Relaxed structures: Hf2PtGe2

The amount of Fe in Hf2PtGe2 was varied, by putting it in place of one Pt atom in cells of 30 and 20 atoms. In each cell the atoms and the lattice relaxed.

Hf2PtGe2 (C2/m), relaxed in HSE06:
{"group": "C2/m", "cell": {"a": 9.976, "b": 4.06, "c": 9.834, "beta": 117.22}, "sites": [["Ge", "4i", 0.0429, 0.5, 0.3889], ["Ge", "4i", 0.1405, 0.5, 0.0523], ["Hf", "4i", 0.0076, 0, 0.1827], ["Hf", "4i", 0.1809, 0, 0.6032], ["Pt", "4i", 0.2157, 0.5, 0.8332]]}

Hf2PtGe2 (C2/m), relaxed in HSEsol:
{"group": "C2/m", "cell": {"a": 9.903, "b": 4.032, "c": 9.737, "beta": 117.17}, "sites": [["Ge", "4i", 0.0427, 0.5, 0.389], ["Ge", "4i", 0.1403, 0.5, 0.053], ["Hf", "4i", 0.0073, 0, 0.1823], ["Hf", "4i", 0.1809, 0, 0.6032], ["Pt", "4i", 0.2156, 0.5, 0.8335]]}

Fe substituting for Pt in Hf2PtGe2 (C2/m), 16.7% Fe, relaxed in r2SCAN:
30
Lattice="4.9862 -6.0203 0.0067 -4.9862 -6.0203 -0.0067 4.4723 0 -8.7378" pbc="T T T"
Ge 5.589 -6.02 -8.287
Ge 5.713 -10.118 -8.241
Ge 5.713 -1.923 -8.241
Pt 6.557 -8.022 -7.271
Pt 6.557 -4.019 -7.271
Hf -1.128 -6.02 -7.157
Fe 1.531 -6.02 -7.223
Hf 3.707 -8.009 -7.146
Hf 3.707 -4.031 -7.146
Ge 3.101 -6.02 -5.396
Ge 3.166 -10.036 -5.342
Hf 0.91 -7.919 -5.347
Hf 5.848 -6.02 -5.273
Hf 0.91 -4.121 -5.347
Ge 3.166 -2.005 -5.342
Hf 3.59 -7.994 -3.463
Hf -1.417 -6.02 -3.46
Hf 3.59 -4.047 -3.463
Ge 1.308 -9.997 -3.432
Ge 1.279 -6.02 -3.357
Ge 1.308 -2.044 -3.432
Hf 0.734 -8.051 -1.57
Hf 5.724 -6.02 -1.623
Hf 0.734 -3.99 -1.57
Pt -2.088 -8.03 -1.487
Pt -2.088 -4.011 -1.487
Pt 2.877 -6.02 -1.442
Ge -1.114 -10.033 -0.449
Ge -1.285 -6.02 -0.351
Ge -1.114 -2.008 -0.449

Fe substituting for Pt in Hf2PtGe2 (C2/m), 16.7% Fe, relaxed in PBEsol:
30
Lattice="4.9565 -6.0125 0.017 -4.9565 -6.0125 -0.017 4.4274 0 -8.6439" pbc="T T T"
Ge 5.531 -6.013 -8.181
Ge 5.661 -10.107 -8.141
Ge 5.661 -1.918 -8.141
Pt 6.508 -8.014 -7.194
Fe 1.51 -6.013 -7.161
Pt 6.508 -4.011 -7.194
Hf 3.667 -7.999 -7.072
Hf -1.148 -6.013 -7.086
Hf 3.667 -4.026 -7.072
Ge 3.134 -10.021 -5.279
Hf 0.892 -7.917 -5.286
Ge 3.062 -6.013 -5.338
Hf 0.892 -4.108 -5.286
Ge 3.134 -2.004 -5.279
Hf 5.802 -6.013 -5.211
Ge 1.292 -9.984 -3.4
Hf 3.557 -7.981 -3.425
Hf -1.415 -6.013 -3.428
Hf 3.557 -4.044 -3.425
Ge 1.292 -2.041 -3.4
Ge 1.27 -6.013 -3.326
Hf 5.692 -6.013 -1.596
Pt -2.078 -8.022 -1.48
Hf 0.733 -8.035 -1.547
Pt -2.078 -4.003 -1.48
Hf 0.733 -3.99 -1.547
Pt 2.859 -6.013 -1.413
Ge -1.102 -10.018 -0.457
Ge -1.102 -2.007 -0.457
Ge -1.284 -6.013 -0.358

Fe substituting for Pt in Hf2PtGe2 (C2/m), 16.7% Fe, relaxed in HSE06:
30
Lattice="4.9769 -6.0377 -0.0011 -4.9769 -6.0377 0.0011 4.4776 0 -8.7409" pbc="T T T"
Ge 5.608 -6.038 -8.296
Ge 5.713 -10.15 -8.249
Ge 5.713 -1.926 -8.249
Pt 6.541 -8.049 -7.29
Pt 6.541 -4.027 -7.29
Hf 3.697 -8.033 -7.152
Hf -1.128 -6.038 -7.167
Fe 1.52 -6.038 -7.211
Hf 3.697 -4.043 -7.152
Ge 3.15 -10.068 -5.353
Ge 3.101 -6.038 -5.4
Ge 3.15 -2.008 -5.353
Hf 0.907 -7.936 -5.347
Hf 5.842 -6.038 -5.271
Hf 0.907 -4.14 -5.347
Hf 3.602 -8.021 -3.473
Hf -1.397 -6.038 -3.457
Hf 3.602 -4.055 -3.473
Ge 1.331 -10.024 -3.424
Ge 1.303 -6.038 -3.352
Ge 1.331 -2.052 -3.424
Hf 0.746 -8.07 -1.572
Hf 5.731 -6.038 -1.628
Hf 0.746 -4.006 -1.572
Pt -2.077 -8.049 -1.462
Pt -2.077 -4.026 -1.462
Pt 2.892 -6.038 -1.44
Ge -1.122 -10.059 -0.45
Ge -1.122 -2.016 -0.45
Ge -1.282 -6.038 -0.347

Fe substituting for Pt in Hf2PtGe2 (C2/m), 25% Fe, relaxed in r2SCAN:
20
Lattice="4.977 2.0029 0.01 -4.9752 6.0041 -0.0119 0.519 -2.0037 8.7324" pbc="T T T"
Ge 1.227 1.907 0.512
Ge 1.211 6.087 0.489
Pt 2.067 4.003 1.462
Fe -2.926 5.989 1.506
Hf 4.316 1.981 1.592
Hf -0.77 4.032 1.575
Ge -1.363 6.007 3.339
Hf 1.422 1.883 3.382
Ge -1.308 1.999 3.38
Hf -3.577 4.119 3.378
Hf 4.1 1.995 5.279
Hf -0.885 4.009 5.273
Ge 1.814 3.994 5.281
Ge 1.818 0.01 5.377
Hf -3.728 3.982 7.118
Pt -1.583 2.01 7.241
Hf 1.262 2.026 7.18
Pt 3.407 -0.005 7.289
Ge -0.597 0.01 8.276
Ge -0.697 3.996 8.374

Fe substituting for Pt in Hf2PtGe2 (C2/m), 25% Fe, relaxed in PBEsol:
20
Lattice="4.9484 2.0005 0.0205 -4.9456 5.9946 -0.0234 0.5348 -2.0016 8.6511" pbc="T T T"
Ge 1.219 1.901 0.522
Ge 1.201 6.079 0.496
Pt 2.063 3.996 1.445
Fe -2.892 5.977 1.47
Hf 4.286 1.978 1.589
Hf -0.764 4.025 1.557
Ge -1.294 1.997 3.347
Hf -3.552 4.104 3.345
Ge -1.357 5.997 3.305
Hf 1.419 1.888 3.362
Hf 4.085 1.992 5.233
Hf -0.873 4.004 5.219
Ge 1.816 3.988 5.232
Ge 1.819 0.009 5.326
Hf -3.684 3.973 7.046
Hf 1.277 2.023 7.118
Pt 3.404 -0.003 7.227
Pt -1.553 2.005 7.17
Ge -0.57 0.009 8.188
Ge -0.675 3.991 8.287

Fe substituting for Pt in Hf2PtGe2 (C2/m), 25% Fe, relaxed in HSE06:
20
Lattice="4.9683 2.0073 0.0026 -4.9671 6.019 -0.004 0.5051 -2.0079 8.7326" pbc="T T T"
Ge 1.227 1.912 0.509
Ge 1.209 6.103 0.482
Pt 2.05 4.014 1.445
Fe -2.948 6.003 1.527
Hf 4.3 1.986 1.573
Hf -0.785 4.04 1.574
Ge -1.373 6.025 3.338
Hf 1.406 1.889 3.381
Ge -1.328 2.001 3.374
Hf -3.582 4.127 3.385
Hf 4.098 1.999 5.274
Hf -0.877 4.022 5.269
Ge 1.822 4.004 5.285
Ge 1.831 0.011 5.382
Hf -3.722 3.994 7.125
Hf 1.259 2.028 7.175
Pt 3.399 -0.009 7.304
Pt -1.587 2.018 7.259
Ge -0.615 0.014 8.271
Ge -0.72 4.002 8.38

Fe substituting for Pt in Hf2PtGe2 (C2/m), 25% Fe, relaxed in HSEsol:
20
Lattice="4.9302 1.994 0.0076 -4.9287 5.9784 -0.0093 0.51 -1.9948 8.6543" pbc="T T T"
Ge 1.216 1.895 0.511
Ge 1.197 6.064 0.482
Pt 2.039 3.986 1.428
Fe -2.923 5.962 1.508
Hf 4.267 1.973 1.562
Hf -0.777 4.013 1.558
Ge -1.316 1.987 3.342
Ge -1.364 5.984 3.306
Hf 1.397 1.879 3.354
Hf -3.552 4.097 3.351
Hf 4.072 1.985 5.228
Hf -0.866 3.995 5.219
Ge 1.816 3.977 5.239
Ge 1.825 0.011 5.333
Hf 1.259 2.015 7.113
Hf -3.684 3.967 7.059
Pt 3.38 -0.008 7.243
Pt -1.566 2.004 7.194
Ge -0.596 0.013 8.191
Ge -0.709 3.976 8.306
